Relaxed structures from a DFT study of an adlayer of acac on Ni/Si-terminated NiSi(010) (axes b < a < c)

They can include metastable forms and reference structures, such as a clean host or a free molecule. Learned potentials proposed many of the starting structures, and made any amorphous part.

A slab (C30H42Ni60O12Si60), relaxed in rev-vdW-DF2 with the first 48 atoms held:
204
Lattice="15.2252 0 0 -4.7476 11.3801 0 0 0 27.5" pbc="T T F"
Ni 6.304 1.151 6
Ni 13.917 1.151 6
Ni 0.941 2.584 6
Ni 8.554 2.584 6
Si 3.21 2.788 6
Si 10.822 2.788 6
Si -1.292 3.429 6
Si 6.32 3.429 6
Ni 2.184 4.944 6
Ni 9.797 4.944 6
Ni 4.434 6.378 6
Ni 12.046 6.378 6
Si -0.91 6.582 6
Si 6.702 6.582 6
Si 2.2 7.222 6
Si 9.813 7.222 6
Ni -1.936 8.738 6
Ni 5.677 8.738 6
Ni 0.314 10.171 6
Ni 7.926 10.171 6
Si 2.582 10.375 6
Si 10.195 10.375 6
Si -1.92 11.015 6
Si 5.693 11.015 6
Si 4.785 0.365 7.682
Si 12.397 0.365 7.682
Si 0.283 1.005 7.682
Si 7.895 1.005 7.682
Ni 2.552 1.209 7.682
Ni 10.164 1.209 7.682
Ni 4.801 2.643 7.682
Ni 12.414 2.643 7.682
Si 0.665 4.158 7.682
Si 8.277 4.158 7.682
Si 3.775 4.798 7.682
Si 11.388 4.798 7.682
Ni -1.569 5.003 7.682
Ni 6.044 5.003 7.682
Ni 0.681 6.436 7.682
Ni 8.294 6.436 7.682
Si 4.157 7.952 7.682
Si 11.77 7.952 7.682
Si -0.345 8.592 7.682
Si 7.268 8.592 7.682
Ni 1.924 8.796 7.682
Ni 9.537 8.796 7.682
Ni -3.439 10.229 7.682
Ni 4.174 10.229 7.682
Ni 13.902 1.155 9.328
Ni 8.54 2.572 9.345
Si 3.205 2.802 9.349
Si 10.788 2.793 9.319
Si -1.26 3.428 9.317
Si -0.929 6.6 9.323
Si 2.229 7.21 9.334
Si 9.812 7.194 9.34
Si 10.157 10.384 9.321
Si -1.894 11.007 9.32
Ni 6.304 1.138 9.425
Ni 0.928 2.572 9.36
Si 6.316 3.421 9.373
Ni 2.195 4.926 9.399
Ni 9.771 4.919 9.372
Ni 4.447 6.372 9.365
Ni 12.031 6.35 9.37
Si 6.722 6.543 9.365
Ni -1.934 8.733 9.364
Ni 5.658 8.718 9.407
Ni 0.332 10.171 9.354
Ni 7.904 10.163 9.373
Si 2.611 10.4 9.379
Si 5.66 11.013 9.375
Ni 12.418 2.674 10.937
Ni -3.455 10.263 10.931
Si 12.392 0.434 10.983
Ni 2.511 1.202 11
Si 0.608 4.155 11.049
Si 11.385 4.748 11.042
Ni -1.551 4.999 10.982
Ni 0.689 6.449 10.951
Si 11.728 7.977 10.986
Si 7.349 8.486 10.954
Si -0.274 8.584 11.014
Ni 9.595 8.738 11.049
Ni 1.947 8.804 11.025
Si 4.668 0.343 11.061
Si 0.235 0.999 11.061
Si 7.977 1.095 11.091
Ni 10.213 1.271 11.087
Ni 4.765 2.651 11.054
Si 8.294 4.088 11.093
Si 3.871 4.858 11.068
Ni 6.096 4.992 11.104
Ni 8.336 6.401 11.098
Si 4.071 7.93 11.096
Ni 4.162 10.297 11.133
Ni 7.961 10.101 12.329
Ni 6.24 1.103 12.428
Ni 2.177 4.911 12.416
Ni -1.965 8.703 12.386
Ni 5.69 8.719 12.378
Ni 12.039 6.357 12.462
Si 3.098 2.807 12.575
Si -1.286 3.376 12.581
Ni 9.803 4.888 12.611
Si -0.95 6.649 12.586
Si 6.666 6.651 12.596
Si 2.471 10.407 12.634
Si 10.168 10.414 12.567
Si 5.869 10.957 12.617
Ni 13.795 1.084 12.654
Ni 0.831 2.529 12.673
Si 10.909 2.886 12.73
Si 6.272 3.353 12.668
Si 2.108 7.175 12.726
Si 9.925 7.154 12.744
Ni 0.179 10.15 12.695
Si -2.005 10.96 12.682
Ni 4.337 6.415 12.842
Ni 8.489 2.588 12.859
O 13.139 3.942 13.964
O -0.153 6.565 14.065
O -4.274 10.355 14.054
O 10.922 0.317 14.153
O 3.243 2.304 14.216
O 2.596 9.841 14.245
O 8.541 1.21 14.295
C 12.126 2.969 14.33
O 5.873 3.676 14.326
O 8.686 4.095 14.343
O 6.817 6.487 14.279
C 0.919 7.504 14.309
O 9.557 7.745 14.324
C -3.166 11.259 14.29
C 1.064 1.281 14.425
C 0.379 8.907 14.427
C 12.219 0.423 14.548
C 12.841 1.659 14.527
C 1.868 2.409 14.534
C 5.459 6.772 14.547
C 1.221 10.01 14.56
H 12.105 7.276 14.667
H 5.782 8.893 14.778
H 7.896 9.698 14.774
C 4.633 5.66 14.933
H 0.123 1.331 14.974
H 1.944 4.494 14.953
H -0.573 8.931 14.965
H 6.131 0.729 15.051
C 5.075 4.332 15.117
H 13.7 1.753 15.202
C 5.266 8.067 15.295
C 8.004 10.648 15.325
C 1.489 3.588 15.376
H 0.4 3.739 15.406
H 4.207 8.332 15.382
C 0.928 11.188 15.441
H 11.135 4.48 15.501
C 10.214 7.696 15.502
H -0.148 11.347 15.523
C 8.524 1.39 15.553
C 11.561 3.477 15.644
C 8.47 3.885 15.596
H 3.809 5.939 15.59
C 11.538 7.389 15.604
H -2.163 9.847 15.64
H 9.065 10.784 15.563
H 1.853 6.142 15.74
C 1.486 7.171 15.692
C -2.617 10.845 15.656
H 2.3 7.863 15.948
H 3.861 10.648 15.902
H 2.854 0.202 16.026
H 10.799 2.8 16.046
H 7.868 5.877 16.037
H 4.494 2.568 16.195
C 8.316 2.63 16.191
H 5.708 7.97 16.307
H 8.296 8.13 16.345
H 7.419 10.556 16.26
C 8.837 0.201 16.428
H 1.86 3.456 16.409
C 4.763 3.614 16.391
H 12.39 3.56 16.369
H 0.678 7.279 16.433
H -3.459 10.816 16.37
C 8.48 5.087 16.489
H 9.512 5.463 16.545
H 1.332 10.996 16.453
H 9.918 0.219 16.65
O -1.644 7.674 16.691
C 9.347 8.133 16.652
C -2.847 7.399 16.795
H 5.688 3.611 16.994
H 3.977 4.119 16.965
H 9.622 9.151 16.968
H 8.224 2.613 17.277
H 8.3 0.253 17.385
H 8.134 4.851 17.504
H 9.459 7.48 17.523
H 11.076 6.265 18.155
C 11.848 7.047 18.177
H 11.421 7.938 18.661
H -2.526 6.711 18.782

A slab (C30H42Ni60O12Si60), relaxed in rev-vdW-DF2 with the first 48 atoms held:
204
Lattice="15.2252 0 0 -4.7476 11.3801 0 0 0 27.5" pbc="T T F"
Ni 6.304 1.151 6
Ni 13.917 1.151 6
Ni 0.941 2.584 6
Ni 8.554 2.584 6
Si 3.21 2.788 6
Si 10.822 2.788 6
Si -1.292 3.429 6
Si 6.32 3.429 6
Ni 2.184 4.944 6
Ni 9.797 4.944 6
Ni 4.434 6.378 6
Ni 12.046 6.378 6
Si -0.91 6.582 6
Si 6.702 6.582 6
Si 2.2 7.222 6
Si 9.813 7.222 6
Ni -1.936 8.738 6
Ni 5.677 8.738 6
Ni 0.314 10.171 6
Ni 7.926 10.171 6
Si 2.582 10.375 6
Si 10.195 10.375 6
Si -1.92 11.015 6
Si 5.693 11.015 6
Si 4.785 0.365 7.682
Si 12.397 0.365 7.682
Si 0.283 1.005 7.682
Si 7.895 1.005 7.682
Ni 2.552 1.209 7.682
Ni 10.164 1.209 7.682
Ni 4.801 2.643 7.682
Ni 12.414 2.643 7.682
Si 0.665 4.158 7.682
Si 8.277 4.158 7.682
Si 3.775 4.798 7.682
Si 11.388 4.798 7.682
Ni -1.569 5.003 7.682
Ni 6.044 5.003 7.682
Ni 0.681 6.436 7.682
Ni 8.294 6.436 7.682
Si 4.157 7.952 7.682
Si 11.77 7.952 7.682
Si -0.345 8.592 7.682
Si 7.268 8.592 7.682
Ni 1.924 8.796 7.682
Ni 9.537 8.796 7.682
Ni -3.439 10.229 7.682
Ni 4.174 10.229 7.682
Ni 13.904 1.157 9.329
Ni 8.541 2.573 9.344
Si 3.205 2.805 9.348
Si 10.788 2.795 9.318
Si -1.26 3.434 9.324
Si -0.927 6.593 9.331
Si 2.222 7.211 9.337
Si 9.814 7.196 9.342
Si 10.157 10.383 9.321
Si -1.893 11.008 9.321
Ni 6.303 1.141 9.423
Ni 0.929 2.574 9.36
Si 6.316 3.423 9.372
Ni 2.192 4.928 9.403
Ni 9.773 4.92 9.37
Ni 12.033 6.348 9.37
Ni 4.446 6.372 9.363
Si 6.721 6.545 9.364
Ni -1.933 8.732 9.362
Ni 5.658 8.716 9.405
Ni 0.331 10.172 9.354
Ni 7.905 10.161 9.364
Si 2.607 10.402 9.375
Si 5.66 11.009 9.37
Ni 12.417 2.669 10.933
Ni -3.452 10.263 10.928
Si 12.384 0.423 10.973
Ni 2.514 1.207 11.001
Ni -1.548 4.991 11.005
Ni 0.685 6.45 10.969
Si 11.731 7.978 10.984
Si 7.353 8.493 10.954
Si -0.277 8.588 11.015
Ni 1.944 8.808 11.028
Si 4.671 0.351 11.058
Si 0.245 1.001 11.057
Si 7.976 1.099 11.092
Ni 10.211 1.263 11.082
Ni 4.765 2.658 11.054
Si 8.297 4.094 11.089
Si 0.609 4.151 11.057
Si 11.383 4.744 11.051
Si 3.868 4.865 11.072
Ni 6.094 4.997 11.099
Ni 8.34 6.403 11.096
Si 4.064 7.926 11.089
Ni 9.595 8.74 11.055
Ni 4.157 10.291 11.122
Ni 7.957 10.102 12.345
Ni 6.242 1.115 12.426
Ni 2.175 4.92 12.422
Ni -1.966 8.711 12.387
Ni 5.684 8.711 12.367
Ni 12.058 6.357 12.451
Ni 13.799 1.072 12.622
Si 3.095 2.817 12.574
Si -1.3 3.367 12.604
Ni 9.804 4.872 12.628
Si -0.941 6.662 12.601
Si 6.665 6.652 12.587
Si 2.475 10.42 12.627
Si 10.173 10.415 12.566
Si 5.849 10.943 12.601
Ni 0.828 2.532 12.685
Si 10.893 2.858 12.719
Si 6.273 3.366 12.67
Si 9.948 7.137 12.731
Si 2.101 7.186 12.735
Ni 0.184 10.161 12.691
Si -2.004 10.966 12.681
Ni 4.331 6.425 12.847
Ni 8.48 2.608 12.851
O 13.105 3.865 14.008
O -0.169 6.622 14.104
O -4.275 10.368 14.055
O 10.873 0.235 14.169
O 3.253 2.317 14.215
C 12.096 2.865 14.319
O 5.868 3.693 14.325
O 8.722 4.209 14.345
O 6.818 6.496 14.27
C 0.922 7.548 14.323
O 9.7 7.677 14.35
O 2.608 9.885 14.25
C -3.159 11.265 14.293
C 1.077 1.289 14.435
O 8.539 1.329 14.36
C 0.39 8.955 14.43
C 12.181 0.327 14.533
C 12.823 1.555 14.47
C 1.881 2.416 14.544
C 5.466 6.789 14.547
C 1.234 10.06 14.558
H 11.988 6.314 14.652
H 5.783 8.911 14.758
H 7.886 9.599 14.785
C 4.631 5.681 14.925
H 6.182 0.775 15.024
H 0.139 1.34 14.992
H 1.934 4.507 14.962
H -0.568 9.003 14.959
H 13.686 1.643 15.142
C 5.074 4.351 15.116
C 5.286 8.087 15.292
C 7.975 10.562 15.318
H 4.607 0.074 15.429
C 1.502 3.591 15.392
H 0.411 3.717 15.442
C 10.511 7.647 15.428
H 4.23 8.352 15.407
C 0.932 11.257 15.409
C 11.703 6.977 15.484
C 8.48 1.55 15.612
C 8.489 4.048 15.601
H 11.091 4.276 15.616
H 3.808 5.962 15.582
H 9.03 10.722 15.557
C 11.503 3.259 15.655
C 1.506 7.229 15.701
H -2.257 9.805 15.661
C -2.615 10.843 15.657
H 1.791 6.176 15.788
H -1.432 5.337 15.909
H 8.123 6.126 15.948
H 2.375 7.869 15.9
H 2.923 0.14 15.996
H 10.719 2.558 15.955
H 3.776 10.812 15.998
H 4.49 2.599 16.21
C 8.278 2.808 16.215
H 5.76 7.997 16.29
H 7.389 10.474 16.252
H 12.301 3.235 16.415
H 1.892 3.463 16.419
C 4.768 3.644 16.396
H -3.432 10.901 16.396
H 1.278 11.075 16.443
C 8.754 0.37 16.516
C 8.54 5.265 16.482
H 0.747 7.438 16.472
H 8.822 8.308 16.541
C -2.63 7.013 16.645
C 9.917 8.346 16.611
H 10.233 9.397 16.631
H 9.591 5.492 16.724
H 9.83 0.37 16.76
C -1.707 5.829 16.849
H 5.703 3.635 16.985
H 3.996 4.159 16.977
H 8.17 2.817 17.301
H 8.005 5.098 17.427
H -0.815 6.149 17.402
H 8.199 0.445 17.461
H 12.984 5.097 17.478
O -2.629 7.938 17.467
H 10.263 7.9 17.55

A slab (C30H42Ni60O12Si60), relaxed in rev-vdW-DF2 with the first 48 atoms held:
204
Lattice="15.2252 0 0 -4.7476 11.3801 0 0 0 27.5" pbc="T T F"
Ni 6.304 1.151 6
Ni 13.917 1.151 6
Ni 0.941 2.584 6
Ni 8.554 2.584 6
Si 3.21 2.788 6
Si 10.822 2.788 6
Si -1.292 3.429 6
Si 6.32 3.429 6
Ni 2.184 4.944 6
Ni 9.797 4.944 6
Ni 4.434 6.378 6
Ni 12.046 6.378 6
Si -0.91 6.582 6
Si 6.702 6.582 6
Si 2.2 7.222 6
Si 9.813 7.222 6
Ni -1.936 8.738 6
Ni 5.677 8.738 6
Ni 0.314 10.171 6
Ni 7.926 10.171 6
Si 2.582 10.375 6
Si 10.195 10.375 6
Si -1.92 11.015 6
Si 5.693 11.015 6
Si 4.785 0.365 7.682
Si 12.397 0.365 7.682
Si 0.283 1.005 7.682
Si 7.895 1.005 7.682
Ni 2.552 1.209 7.682
Ni 10.164 1.209 7.682
Ni 4.801 2.643 7.682
Ni 12.414 2.643 7.682
Si 0.665 4.158 7.682
Si 8.277 4.158 7.682
Si 3.775 4.798 7.682
Si 11.388 4.798 7.682
Ni -1.569 5.003 7.682
Ni 6.044 5.003 7.682
Ni 0.681 6.436 7.682
Ni 8.294 6.436 7.682
Si 4.157 7.952 7.682
Si 11.77 7.952 7.682
Si -0.345 8.592 7.682
Si 7.268 8.592 7.682
Ni 1.924 8.796 7.682
Ni 9.537 8.796 7.682
Ni -3.439 10.229 7.682
Ni 4.174 10.229 7.682
Ni 13.902 1.155 9.328
Ni 8.54 2.572 9.345
Si 3.205 2.802 9.348
Si 10.788 2.794 9.319
Si -1.26 3.429 9.318
Si -0.929 6.6 9.323
Si 2.229 7.211 9.334
Si 9.813 7.194 9.34
Si 10.157 10.384 9.321
Si -1.894 11.008 9.321
Ni 6.304 1.139 9.425
Ni 0.928 2.572 9.36
Si 6.316 3.421 9.372
Ni 2.195 4.927 9.399
Ni 9.771 4.92 9.372
Ni 4.447 6.372 9.365
Ni 12.031 6.35 9.37
Si 6.722 6.543 9.364
Ni -1.934 8.733 9.364
Ni 5.658 8.718 9.407
Ni 0.332 10.172 9.354
Ni 7.904 10.163 9.372
Si 2.611 10.4 9.379
Si 5.66 11.013 9.375
Ni 12.418 2.674 10.937
Ni -3.456 10.263 10.931
Si 12.392 0.435 10.983
Ni 2.511 1.202 11
Si 0.609 4.156 11.048
Si 11.384 4.748 11.042
Ni -1.551 4.999 10.982
Ni 0.689 6.449 10.951
Si 11.728 7.977 10.985
Si 7.35 8.486 10.953
Si -0.274 8.584 11.014
Ni 9.595 8.738 11.048
Ni 1.947 8.805 11.024
Si 4.668 0.344 11.061
Si 0.235 1 11.061
Si 7.977 1.095 11.091
Ni 10.213 1.272 11.087
Ni 4.765 2.651 11.053
Si 8.294 4.089 11.092
Si 3.871 4.859 11.068
Ni 6.095 4.993 11.104
Ni 8.336 6.402 11.097
Si 4.07 7.93 11.095
Ni 4.162 10.297 11.133
Ni 7.961 10.101 12.328
Ni 6.24 1.104 12.427
Ni 2.177 4.911 12.416
Ni -1.966 8.704 12.386
Ni 5.69 8.72 12.376
Ni 12.04 6.358 12.461
Si 3.098 2.807 12.574
Si -1.286 3.377 12.581
Ni 9.802 4.889 12.611
Si -0.95 6.65 12.586
Si 6.666 6.653 12.594
Si 2.471 10.408 12.633
Si 10.167 10.415 12.567
Si 5.869 10.957 12.616
Ni 13.795 1.085 12.653
Ni 0.831 2.53 12.673
Si 10.909 2.887 12.729
Si 6.272 3.355 12.667
Si 2.108 7.176 12.726
Si 9.926 7.155 12.743
Ni 0.179 10.151 12.695
Si -2.006 10.96 12.682
Ni 4.337 6.416 12.841
Ni 8.489 2.59 12.858
O 13.138 3.942 13.964
O -0.153 6.568 14.066
O -4.275 10.356 14.054
O 10.92 0.316 14.153
O 3.244 2.304 14.216
O 2.597 9.844 14.245
O 8.541 1.215 14.297
C 12.125 2.97 14.329
O 5.874 3.68 14.324
O 8.686 4.101 14.34
O 6.817 6.491 14.278
C 0.92 7.506 14.309
O 9.561 7.747 14.323
C -3.166 11.259 14.291
C 1.065 1.282 14.425
C 0.381 8.909 14.428
C 12.217 0.424 14.549
C 12.838 1.659 14.528
C 1.869 2.41 14.534
C 5.46 6.776 14.545
C 1.221 10.013 14.559
H 12.109 7.271 14.659
H 5.784 8.897 14.776
H 7.897 9.699 14.774
C 4.634 5.664 14.933
H 6.13 0.733 15.047
H 0.124 1.332 14.974
H 1.948 4.495 14.95
H -0.571 8.932 14.965
C 5.076 4.335 15.116
H 13.699 1.753 15.202
C 5.266 8.072 15.292
C 8.003 10.649 15.326
C 1.491 3.59 15.375
H 0.403 3.742 15.405
H 4.207 8.339 15.377
C 0.928 11.191 15.439
H 11.134 4.481 15.499
C 10.22 7.694 15.499
H -0.149 11.35 15.52
C 8.522 1.399 15.555
C 11.56 3.478 15.642
C 8.47 3.893 15.592
H 3.81 5.943 15.589
C 11.544 7.381 15.597
H -2.165 9.845 15.64
H 9.063 10.787 15.565
H 1.855 6.143 15.738
C 1.488 7.172 15.692
C -2.617 10.844 15.656
H 2.303 7.863 15.946
H 3.855 10.657 15.907
H 2.855 0.2 16.026
H 10.798 2.801 16.045
H 7.871 5.887 16.029
H 4.495 2.571 16.194
C 8.314 2.639 16.19
H 5.705 7.975 16.305
H 7.416 10.555 16.26
C 8.832 0.209 16.431
H 1.862 3.458 16.408
C 4.765 3.617 16.39
H 12.388 3.562 16.368
H 0.681 7.279 16.433
H 8.308 8.132 16.351
H -3.459 10.817 16.371
C 8.48 5.097 16.483
H 9.514 5.47 16.54
H 1.331 11.002 16.451
H 9.913 0.226 16.653
O -1.639 7.667 16.687
C 9.36 8.137 16.651
C -2.84 7.383 16.788
H 5.691 3.613 16.992
H 3.981 4.123 16.965
H 9.637 9.157 16.959
H 8.221 2.625 17.276
H 8.295 0.264 17.388
H 8.133 4.864 17.499
H 9.478 7.49 17.526
H 11.079 6.232 18.132
C 11.858 7.007 18.165
H 11.442 7.893 18.67
H -2.516 6.652 18.759

A slab (C30H42Ni60O12Si60), relaxed in rev-vdW-DF2 with the first 48 atoms held:
204
Lattice="15.2252 0 0 -4.7476 11.3801 0 0 0 27.5" pbc="T T F"
Ni 6.304 1.151 6
Ni 13.917 1.151 6
Ni 0.941 2.584 6
Ni 8.554 2.584 6
Si 3.21 2.788 6
Si 10.822 2.788 6
Si -1.292 3.429 6
Si 6.32 3.429 6
Ni 2.184 4.944 6
Ni 9.797 4.944 6
Ni 4.434 6.378 6
Ni 12.046 6.378 6
Si -0.91 6.582 6
Si 6.702 6.582 6
Si 2.2 7.222 6
Si 9.813 7.222 6
Ni -1.936 8.738 6
Ni 5.677 8.738 6
Ni 0.314 10.171 6
Ni 7.926 10.171 6
Si 2.582 10.375 6
Si 10.195 10.375 6
Si -1.92 11.015 6
Si 5.693 11.015 6
Si 4.785 0.365 7.682
Si 12.397 0.365 7.682
Si 0.283 1.005 7.682
Si 7.895 1.005 7.682
Ni 2.552 1.209 7.682
Ni 10.164 1.209 7.682
Ni 4.801 2.643 7.682
Ni 12.414 2.643 7.682
Si 0.665 4.158 7.682
Si 8.277 4.158 7.682
Si 3.775 4.798 7.682
Si 11.388 4.798 7.682
Ni -1.569 5.003 7.682
Ni 6.044 5.003 7.682
Ni 0.681 6.436 7.682
Ni 8.294 6.436 7.682
Si 4.157 7.952 7.682
Si 11.77 7.952 7.682
Si -0.345 8.592 7.682
Si 7.268 8.592 7.682
Ni 1.924 8.796 7.682
Ni 9.537 8.796 7.682
Ni -3.439 10.229 7.682
Ni 4.174 10.229 7.682
Ni 13.904 1.146 9.333
Ni 8.545 2.58 9.346
Si 3.205 2.767 9.344
Si 10.792 2.796 9.323
Si -1.263 3.42 9.316
Si -0.949 6.601 9.31
Si 2.231 7.206 9.317
Ni 0.325 10.174 9.345
Si 10.164 10.375 9.332
Si -1.898 11.005 9.324
Ni 6.302 1.146 9.425
Ni 0.928 2.558 9.356
Si 6.322 3.426 9.379
Ni 2.187 4.911 9.37
Ni 9.765 4.923 9.383
Ni 4.453 6.38 9.391
Ni 12.019 6.35 9.373
Si 6.735 6.531 9.392
Si 9.792 7.195 9.362
Ni -1.941 8.73 9.366
Ni 5.683 8.741 9.391
Ni 7.91 10.165 9.378
Si 2.607 10.429 9.361
Si 5.671 11.034 9.373
Ni 12.417 2.675 10.948
Ni 0.684 6.435 10.903
Ni -3.45 10.252 10.946
Si 12.398 0.434 10.992
Ni 2.52 1.188 11.016
Si 0.599 4.137 11.034
Si 3.864 4.735 10.97
Si 11.383 4.753 11.046
Ni -1.55 4.991 10.976
Si 11.732 7.97 11.002
Si 4.072 8.065 10.992
Si 7.348 8.488 10.972
Si -0.278 8.574 11.009
Ni 1.93 8.843 10.973
Si 4.676 0.316 11.07
Si 0.243 0.996 11.072
Si 7.975 1.135 11.102
Ni 10.22 1.282 11.101
Ni 4.781 2.617 11.06
Si 8.293 4.09 11.11
Ni 6.101 4.962 11.137
Ni 9.596 8.732 11.074
Ni 4.175 10.357 11.121
Ni 8.306 6.408 11.171
Ni 7.96 10.103 12.344
Ni 6.24 1.089 12.441
Ni 2.195 4.896 12.354
Ni 4.306 6.399 12.4
Ni -1.947 8.677 12.407
Ni 5.671 8.738 12.387
Ni 12.061 6.349 12.475
Si 3.112 2.802 12.589
Si -1.273 3.372 12.581
Ni 9.811 4.885 12.623
Si -0.912 6.625 12.588
Si 6.559 6.663 12.643
Si 2.152 7.177 12.615
Si 2.484 10.406 12.623
Si 10.172 10.414 12.582
Si 5.875 10.966 12.637
Ni 13.801 1.083 12.665
Ni 0.845 2.53 12.682
Si 6.251 3.335 12.737
Ni 0.197 10.124 12.707
Si -1.991 10.939 12.691
Si 10.923 2.895 12.751
Si 9.939 7.146 12.77
Ni 8.488 2.601 12.889
O 13.163 3.954 13.963
O -0.034 6.5 14.023
O -4.263 10.357 14.068
O 10.935 0.353 14.159
O 3.261 2.306 14.227
C 1.035 7.458 14.232
O 2.653 9.815 14.217
O 8.541 1.22 14.323
C 12.156 2.983 14.344
O 6.78 6.338 14.332
C -3.148 11.256 14.295
C 1.087 1.28 14.439
O 5.85 3.574 14.404
O 8.715 4.104 14.379
O 9.61 7.727 14.37
C 0.461 8.835 14.424
C 12.866 1.67 14.537
C 12.235 0.439 14.55
C 1.89 2.408 14.557
H 12.164 7.18 14.64
C 1.28 9.951 14.561
H 5.29 8.525 14.726
H 7.842 9.706 14.784
H 0.146 1.326 14.989
H 1.967 4.49 15.002
H -0.485 8.822 14.973
H 6.153 0.657 15.095
H 13.728 1.757 15.211
C 5.774 6.507 15.194
C 8.005 10.654 15.325
C 1.539 3.574 15.426
H 2.393 6.203 15.404
H 0.452 3.715 15.511
C 5.325 4.052 15.493
H 11.185 4.5 15.521
C 1.763 7.091 15.53
C 10.316 7.693 15.521
H 9.076 10.754 15.53
C 0.988 11.095 15.481
C 8.578 1.394 15.581
C 8.554 3.892 15.636
C 11.631 7.344 15.59
C 5.494 7.901 15.627
H -2.121 9.836 15.613
C -2.579 10.833 15.649
H -0.088 11.215 15.609
C 11.616 3.499 15.664
C 5.132 5.421 15.763
H 2.418 7.923 15.821
H 3.92 10.644 15.891
H 2.899 0.189 16.008
H 8.304 5.98 15.986
H 4.471 2.193 16.108
H 10.867 2.822 16.09
H 6.385 8.339 16.104
C 8.422 2.633 16.233
H 1.018 6.915 16.322
H 4.64 7.964 16.312
H 7.446 10.597 16.279
C 8.888 0.188 16.437
H 1.966 3.429 16.437
H 12.462 3.593 16.369
H 8.454 8.245 16.415
H -3.406 10.8 16.38
C 4.996 3.048 16.548
C 8.608 5.09 16.542
H 1.436 10.89 16.471
H 4.481 5.641 16.611
O -1.502 7.548 16.606
H 9.965 0.207 16.674
C 9.51 8.185 16.693
C -2.715 7.346 16.754
H 9.646 5.232 16.883
H 5.948 2.676 16.968
H 9.848 9.188 16.995
H 8.386 2.616 17.325
H 8.339 0.219 17.389
H 4.401 3.492 17.356
H 7.974 4.953 17.43
H 9.602 7.528 17.562
H 11.208 6.318 18.197
C 12.007 7.072 18.165
H 11.623 7.997 18.622
H -2.363 6.73 18.76
